Relaxed structures: Pm-3m KZnF3(100) on F-43m SiGe(110)

4 cells of KZnF3(100) on 3 of SiGe(110), with [011] along [001]; the film is strained by +2.8% and −3.1% in the plane and +0.3% along its normal. The learned potential PET-MAD placed the film on the substrate, for up to three pairs of terminations. DFT then relaxed up to 6 Å on each side of the interface, with the rest of the substrate held and the rest of the film rigid, and the same atoms of each slab alone.

The interface (60 F, 36 Ge, 6 H, 20 K, 36 Si and 20 Zn atoms), relaxed in r2SCAN+rVV10:
178
Lattice="0 5.5305 0 -11.7319 0 0 0 0 57.6" pbc="T T F"
H -9.77 3.64 6.837
H -5.859 3.64 6.837
H -1.949 3.64 6.837
H -11.718 0.519 6.867
H -7.808 0.519 6.867
H -3.897 0.519 6.867
Si -11.725 1.399 8.074
Si -7.814 1.399 8.074
Si -3.903 1.399 8.074
Ge -9.769 2.748 8.089
Ge -5.858 2.748 8.089
Ge -1.948 2.748 8.089
Ge -11.725 0.002 10.009
Ge -7.814 0.002 10.009
Ge -3.903 0.002 10.009
Si -9.771 4.153 10.008
Si -5.86 4.153 10.008
Si -1.95 4.153 10.008
Si -11.729 1.384 11.962
Si -7.819 1.384 11.962
Si -3.908 1.384 11.962
Ge -9.773 2.767 11.964
Ge -5.862 2.767 11.964
Ge -1.952 2.767 11.964
Ge -7.821 0 13.918
Ge -3.911 0 13.918
Ge 0 0 13.918
Si -9.777 4.148 13.918
Si -5.866 4.148 13.918
Si -1.955 4.148 13.918
Si -7.821 1.383 15.873
Si -3.911 1.383 15.873
Si 0 1.383 15.873
Ge -9.777 2.765 15.873
Ge -5.866 2.765 15.873
Ge -1.955 2.765 15.873
Ge -7.821 0 17.828
Ge -3.911 0 17.828
Ge 0 0 17.828
Si -9.777 4.148 17.828
Si -5.866 4.148 17.828
Si -1.955 4.148 17.828
Si -7.821 1.383 19.784
Si -3.911 1.383 19.784
Si 0 1.383 19.784
Ge -9.777 2.765 19.784
Ge -5.866 2.765 19.784
Ge -1.955 2.765 19.784
Ge -7.821 0 21.739
Ge -3.911 0 21.739
Ge 0 0 21.739
Si -9.777 4.148 21.739
Si -5.866 4.148 21.739
Si -1.955 4.148 21.739
Si -7.821 1.383 23.694
Si -3.911 1.383 23.694
Si 0 1.383 23.694
Ge -9.777 2.765 23.694
Ge -5.866 2.765 23.694
Ge -1.955 2.765 23.694
Si -5.87 4.144 25.641
Si -1.953 4.148 25.639
Si -9.774 4.173 25.641
Ge -3.912 5.519 25.63
Ge -7.814 0.016 25.67
Ge -0.004 0.015 25.665
Si -3.911 1.336 27.588
Si -7.788 1.395 27.636
Si -0.033 1.409 27.616
Ge -9.771 2.739 27.608
Ge -5.816 2.77 27.596
Ge -2.008 2.772 27.589
Si -9.762 4.46 29.216
Si -5.802 4.231 29.479
Si -2.01 4.233 29.469
Ge -0.052 0.07 29.626
Ge -7.752 0.074 29.673
Ge -3.907 0.166 29.66
F -5.81 3.256 30.799
F -1.981 3.268 30.794
Zn -3.927 1.591 31.648
Zn -7.395 0.801 31.946
Zn -0.457 0.792 31.866
F -5.553 0.641 32.444
F -2.283 0.669 32.42
F -8.346 2.339 32.585
F -11.226 2.235 32.678
Zn -9.824 3.586 32.801
F -11.256 4.896 32.832
F -8.462 4.978 32.862
F -3.913 2.807 33.107
K -1.077 3.48 34.514
K -3.912 0.661 34.631
K -6.896 3.522 34.554
F -6.965 0.81 34.741
K -9.873 0.754 34.776
F -1.011 0.759 34.775
F -9.822 3.453 34.77
F -5.372 2.11 36.634
F -2.585 2.099 36.644
F -5.374 4.832 36.561
F -2.561 4.815 36.598
Zn -6.921 0.734 36.66
Zn -1.023 0.723 36.685
F -11.317 2.128 36.801
F -8.366 2.121 36.81
Zn -9.836 3.492 36.755
Zn -3.976 3.471 36.801
F -11.304 4.865 36.78
F -8.347 4.856 36.762
K -9.838 0.723 38.738
F -6.905 0.723 38.738
K -3.972 0.723 38.738
F -1.039 0.723 38.738
F -9.838 3.488 38.738
K -6.905 3.488 38.738
F -3.972 3.488 38.738
K -1.039 3.488 38.738
Zn -6.905 0.723 40.762
Zn -1.039 0.723 40.762
F -11.305 2.106 40.762
F -8.372 2.106 40.762
F -5.439 2.106 40.762
F -2.506 2.106 40.762
Zn -9.838 3.488 40.762
Zn -3.972 3.488 40.762
F -11.305 4.871 40.762
F -8.372 4.871 40.762
F -5.439 4.871 40.762
F -2.506 4.871 40.762
K -9.838 0.723 42.786
F -6.905 0.723 42.786
K -3.972 0.723 42.786
F -1.039 0.723 42.786
F -9.838 3.488 42.786
K -6.905 3.488 42.786
F -3.972 3.488 42.786
K -1.039 3.488 42.786
Zn -6.905 0.723 44.81
Zn -1.039 0.723 44.81
F -11.305 2.106 44.81
F -8.372 2.106 44.81
F -5.439 2.106 44.81
F -2.506 2.106 44.81
Zn -9.838 3.488 44.81
Zn -3.972 3.488 44.81
F -11.305 4.871 44.81
F -8.372 4.871 44.81
F -5.439 4.871 44.81
F -2.506 4.871 44.81
K -9.84 0.722 46.795
F -6.905 0.724 46.828
K -3.974 0.722 46.795
F -1.039 0.724 46.828
F -9.838 3.489 46.828
K -6.907 3.487 46.795
F -3.972 3.489 46.828
K -1.041 3.487 46.795
F -11.306 2.106 48.816
F -8.371 2.107 48.817
F -5.439 2.106 48.816
F -2.505 2.107 48.817
F -11.304 4.872 48.817
F -8.373 4.871 48.816
F -5.438 4.872 48.817
F -2.507 4.871 48.816
Zn -6.907 0.723 48.862
Zn -1.041 0.723 48.862
Zn -9.84 3.488 48.862
Zn -3.974 3.488 48.862
K -9.837 0.726 50.693
K -3.971 0.726 50.693
K -6.904 3.491 50.693
K -1.039 3.491 50.693
F -6.909 0.725 50.857
F -1.042 0.725 50.857
F -9.841 3.49 50.857
F -3.975 3.49 50.857

The strained slab of Pm-3m KZnF3(100) alone (60 F, 20 K and 20 Zn atoms), relaxed in r2SCAN+rVV10:
100
Lattice="0 5.5305 0 -11.7319 0 0 0 0 32" pbc="T T F"
F -11.27 1.911 6.896
F -8.337 1.912 6.895
F -5.404 1.912 6.896
F -2.471 1.912 6.897
F -11.27 4.676 6.896
F -8.337 4.677 6.897
F -5.404 4.678 6.896
F -2.471 4.678 6.896
Zn -6.871 0.53 6.976
Zn -1.004 0.529 6.976
Zn -9.803 3.294 6.976
Zn -3.937 3.295 6.976
K -9.804 0.528 8.895
K -3.936 0.529 8.893
K -6.868 3.296 8.897
K -1.002 3.293 8.898
F -6.87 0.529 8.956
F -1.004 0.528 8.956
F -9.804 3.293 8.956
F -3.938 3.294 8.956
Zn -6.87 0.528 10.976
Zn -1.004 0.528 10.976
F -11.273 1.914 10.961
F -8.339 1.907 10.962
F -5.406 1.913 10.961
F -2.473 1.907 10.961
Zn -9.803 3.293 10.976
Zn -3.937 3.293 10.976
F -11.267 4.679 10.961
F -8.334 4.673 10.96
F -5.402 4.678 10.961
F -2.467 4.673 10.961
K -9.802 0.527 12.984
F -6.87 0.527 12.984
K -3.937 0.527 12.984
F -1.004 0.527 12.984
F -9.802 3.292 12.984
K -6.87 3.292 12.984
F -3.937 3.292 12.984
K -1.004 3.292 12.984
Zn -6.87 0.527 15.008
Zn -1.004 0.527 15.008
F -11.269 1.91 15.008
F -8.336 1.91 15.008
F -5.403 1.91 15.008
F -2.47 1.91 15.008
Zn -9.802 3.292 15.008
Zn -3.937 3.292 15.008
F -11.269 4.675 15.008
F -8.336 4.675 15.008
F -5.403 4.675 15.008
F -2.47 4.675 15.008
K -9.802 0.527 17.032
F -6.87 0.527 17.032
K -3.937 0.527 17.032
F -1.004 0.527 17.032
F -9.802 3.292 17.032
K -6.87 3.292 17.032
F -3.937 3.292 17.032
K -1.004 3.292 17.032
Zn -6.87 0.527 19.056
Zn -1.004 0.527 19.056
F -11.269 1.91 19.056
F -8.336 1.91 19.056
F -5.403 1.91 19.056
F -2.47 1.91 19.056
Zn -9.802 3.292 19.056
Zn -3.937 3.292 19.056
F -11.269 4.675 19.056
F -8.336 4.675 19.056
F -5.403 4.675 19.056
F -2.47 4.675 19.056
K -9.804 0.526 21.041
K -3.938 0.526 21.041
K -6.871 3.291 21.041
K -1.005 3.291 21.041
F -6.87 0.528 21.074
F -1.004 0.528 21.074
F -9.803 3.293 21.074
F -3.937 3.293 21.074
Zn -6.871 0.527 23.108
Zn -1.005 0.527 23.108
F -11.27 1.91 23.062
F -8.335 1.91 23.062
F -5.404 1.91 23.062
F -2.469 1.91 23.062
Zn -9.804 3.292 23.108
Zn -3.938 3.292 23.108
F -11.268 4.676 23.062
F -8.337 4.675 23.062
F -5.402 4.676 23.062
F -2.471 4.675 23.062
K -9.802 0.53 24.938
K -3.936 0.53 24.938
K -6.869 3.295 24.938
K -1.003 3.295 24.938
F -6.873 0.529 25.102
F -1.007 0.529 25.102
F -9.806 3.294 25.102
F -3.94 3.294 25.102

The interface (60 F, 36 Ge, 6 H, 20 K, 36 Si and 20 Zn atoms), relaxed in r2SCAN+rVV10:
178
Lattice="0 5.5305 0 -11.7319 0 0 0 0 57.6" pbc="T T F"
H -9.77 3.64 6.635
H -5.859 3.64 6.635
H -1.949 3.64 6.635
H -11.718 0.519 6.664
H -7.808 0.519 6.664
H -3.897 0.519 6.664
Si -11.725 1.399 7.872
Si -7.814 1.399 7.872
Si -3.903 1.399 7.872
Ge -9.769 2.748 7.887
Ge -5.858 2.748 7.887
Ge -1.948 2.748 7.887
Ge -11.725 0.002 9.807
Ge -7.814 0.002 9.807
Ge -3.903 0.002 9.807
Si -9.771 4.153 9.806
Si -5.86 4.153 9.806
Si -1.95 4.153 9.806
Si -11.729 1.384 11.759
Si -7.819 1.384 11.759
Si -3.908 1.384 11.759
Ge -9.773 2.767 11.761
Ge -5.862 2.767 11.761
Ge -1.952 2.767 11.761
Ge -7.821 0 13.715
Ge -3.911 0 13.715
Ge 0 0 13.715
Si -9.777 4.148 13.715
Si -5.866 4.148 13.715
Si -1.955 4.148 13.715
Si -7.821 1.383 15.671
Si -3.911 1.383 15.671
Si 0 1.383 15.671
Ge -9.777 2.765 15.671
Ge -5.866 2.765 15.671
Ge -1.955 2.765 15.671
Ge -7.821 0 17.626
Ge -3.911 0 17.626
Ge 0 0 17.626
Si -9.777 4.148 17.626
Si -5.866 4.148 17.626
Si -1.955 4.148 17.626
Si -7.821 1.383 19.581
Si -3.911 1.383 19.581
Si 0 1.383 19.581
Ge -9.777 2.765 19.581
Ge -5.866 2.765 19.581
Ge -1.955 2.765 19.581
Ge -7.821 0 21.537
Ge -3.911 0 21.537
Ge 0 0 21.537
Si -9.777 4.148 21.537
Si -5.866 4.148 21.537
Si -1.955 4.148 21.537
Si -7.821 1.383 23.492
Si -3.911 1.383 23.492
Si 0 1.383 23.492
Ge -9.777 2.765 23.492
Ge -5.866 2.765 23.492
Ge -1.955 2.765 23.492
Si -9.773 4.15 25.447
Si -1.951 4.165 25.449
Ge -11.722 0.018 25.469
Ge -7.827 0.021 25.471
Ge -3.915 0.018 25.469
Si -5.875 4.159 25.45
Ge -5.89 2.739 27.419
Ge -1.942 2.732 27.407
Ge -9.77 2.752 27.43
Si -11.717 1.347 27.475
Si -7.833 1.325 27.494
Si -3.917 1.382 27.451
Si -9.764 4.591 28.923
Si -5.895 4.575 28.906
Si -1.934 4.565 28.891
Ge -3.906 0.207 29.58
Ge -7.817 0.235 29.725
Ge -0.005 0.23 29.669
F -10.137 2.292 32.722
F -4.31 2.29 32.743
F -7.23 5.001 32.721
F -1.398 4.997 32.711
K -1.382 2.246 32.849
K -7.237 2.259 32.87
K -10.151 5.041 32.904
K -4.303 5.03 32.944
F -11.637 0.883 34.738
Zn -10.167 2.269 34.705
Zn -4.302 2.267 34.721
Zn -7.235 5.027 34.718
Zn -1.368 5.025 34.705
F -8.7 0.882 34.762
F -5.775 0.884 34.769
F -2.832 0.88 34.769
F -11.633 3.649 34.759
F -8.699 3.649 34.783
F -5.772 3.649 34.79
F -2.83 3.643 34.79
F -10.177 2.26 36.745
F -1.356 5.036 36.747
K -7.236 2.266 36.775
F -4.303 2.259 36.752
K -1.363 2.265 36.769
K -10.172 5.031 36.775
F -7.237 5.037 36.753
K -4.3 5.03 36.782
F -11.634 0.883 38.763
F -8.701 0.883 38.763
F -5.768 0.883 38.763
F -2.835 0.883 38.763
Zn -10.168 2.266 38.763
Zn -4.301 2.266 38.763
F -11.634 3.648 38.763
F -8.701 3.648 38.763
F -5.768 3.648 38.763
F -2.835 3.648 38.763
Zn -7.234 5.031 38.763
Zn -1.369 5.031 38.763
F -10.168 2.266 40.787
K -7.234 2.266 40.787
F -4.301 2.266 40.787
K -1.369 2.266 40.787
K -10.168 5.031 40.787
F -7.234 5.031 40.787
K -4.301 5.031 40.787
F -1.369 5.031 40.787
F -11.634 0.883 42.811
F -8.701 0.883 42.811
F -5.768 0.883 42.811
F -2.835 0.883 42.811
Zn -10.168 2.266 42.811
Zn -4.301 2.266 42.811
F -11.634 3.648 42.811
F -8.701 3.648 42.811
F -5.768 3.648 42.811
F -2.835 3.648 42.811
Zn -7.234 5.031 42.811
Zn -1.369 5.031 42.811
F -10.168 2.266 44.835
K -7.234 2.266 44.835
F -4.301 2.266 44.835
K -1.369 2.266 44.835
K -10.168 5.031 44.835
F -7.234 5.031 44.835
K -4.301 5.031 44.835
F -1.369 5.031 44.835
Zn -10.17 2.266 46.845
Zn -4.304 2.266 46.845
Zn -7.237 5.031 46.845
Zn -1.371 5.031 46.845
F -11.635 0.883 46.852
F -8.702 0.884 46.851
F -5.769 0.883 46.852
F -2.836 0.884 46.851
F -11.635 3.65 46.851
F -8.702 3.648 46.852
F -5.769 3.65 46.851
F -2.836 3.648 46.852
F -10.169 2.267 48.862
K -7.238 2.268 48.93
F -4.303 2.267 48.862
K -1.372 2.268 48.93
K -10.171 5.033 48.93
F -7.237 5.032 48.862
K -4.305 5.033 48.93
F -1.371 5.032 48.862
F -11.638 0.889 50.92
F -8.703 0.885 50.921
F -5.772 0.889 50.92
F -2.837 0.885 50.921
Zn -10.169 2.268 50.852
Zn -4.303 2.268 50.852
F -11.636 3.65 50.921
F -8.705 3.654 50.92
F -5.77 3.65 50.921
F -2.839 3.654 50.92
Zn -7.236 5.034 50.852
Zn -1.37 5.034 50.852

The strained slab of Pm-3m KZnF3(100) alone (60 F, 20 K and 20 Zn atoms), relaxed in r2SCAN+rVV10:
100
Lattice="0 5.5305 0 -11.7319 0 0 0 0 32" pbc="T T F"
F -10.164 2.273 6.899
F -4.298 2.273 6.899
F -7.231 5.039 6.899
F -1.365 5.039 6.899
K -7.23 2.274 7.062
K -1.364 2.274 7.062
K -10.163 5.039 7.062
K -4.297 5.039 7.062
F -11.628 0.889 8.937
F -8.696 0.89 8.936
F -5.762 0.889 8.937
F -2.83 0.89 8.936
Zn -10.164 2.272 8.892
Zn -4.298 2.272 8.892
F -11.629 3.656 8.936
F -8.695 3.655 8.937
F -5.763 3.656 8.936
F -2.829 3.655 8.937
Zn -7.231 5.037 8.892
Zn -1.365 5.037 8.892
F -10.162 2.272 10.926
F -4.296 2.272 10.926
F -7.229 5.037 10.926
F -1.363 5.037 10.926
K -7.229 2.272 10.958
K -1.363 2.272 10.958
K -10.162 5.037 10.958
K -4.296 5.037 10.958
F -11.628 0.889 12.944
F -8.695 0.889 12.944
F -5.762 0.889 12.944
F -2.829 0.889 12.944
Zn -10.162 2.272 12.944
Zn -4.296 2.272 12.944
F -11.628 3.654 12.944
F -8.695 3.654 12.944
F -5.762 3.654 12.944
F -2.829 3.654 12.944
Zn -7.229 5.037 12.944
Zn -1.363 5.037 12.944
F -10.162 2.272 14.968
K -7.229 2.272 14.968
F -4.296 2.272 14.968
K -1.363 2.272 14.968
K -10.162 5.037 14.968
F -7.229 5.037 14.968
K -4.296 5.037 14.968
F -1.363 5.037 14.968
F -11.628 0.889 16.992
F -8.695 0.889 16.992
F -5.762 0.889 16.992
F -2.829 0.889 16.992
Zn -10.162 2.272 16.992
Zn -4.296 2.272 16.992
F -11.628 3.654 16.992
F -8.695 3.654 16.992
F -5.762 3.654 16.992
F -2.829 3.654 16.992
Zn -7.229 5.037 16.992
Zn -1.363 5.037 16.992
F -10.162 2.272 19.016
K -7.229 2.272 19.016
F -4.296 2.272 19.016
K -1.363 2.272 19.016
K -10.162 5.037 19.016
F -7.229 5.037 19.016
K -4.296 5.037 19.016
F -1.363 5.037 19.016
F -11.629 0.889 21.032
F -8.696 0.89 21.032
F -5.763 0.889 21.032
F -2.83 0.89 21.032
Zn -10.164 2.272 21.026
Zn -4.298 2.272 21.026
F -11.629 3.656 21.032
F -8.696 3.654 21.032
F -5.763 3.656 21.032
F -2.831 3.654 21.032
Zn -7.231 5.037 21.026
Zn -1.365 5.037 21.026
F -10.164 2.273 23.043
F -4.298 2.273 23.043
F -7.231 5.038 23.043
F -1.365 5.038 23.043
K -7.232 2.274 23.111
K -1.366 2.274 23.111
K -10.165 5.039 23.111
K -4.299 5.039 23.111
Zn -10.163 2.274 25.032
Zn -4.297 2.274 25.032
Zn -7.23 5.04 25.032
Zn -1.364 5.04 25.032
F -11.632 0.895 25.101
F -8.697 0.891 25.102
F -5.766 0.895 25.101
F -2.831 0.891 25.102
F -11.63 3.656 25.102
F -8.699 3.66 25.101
F -5.764 3.656 25.102
F -2.833 3.66 25.101
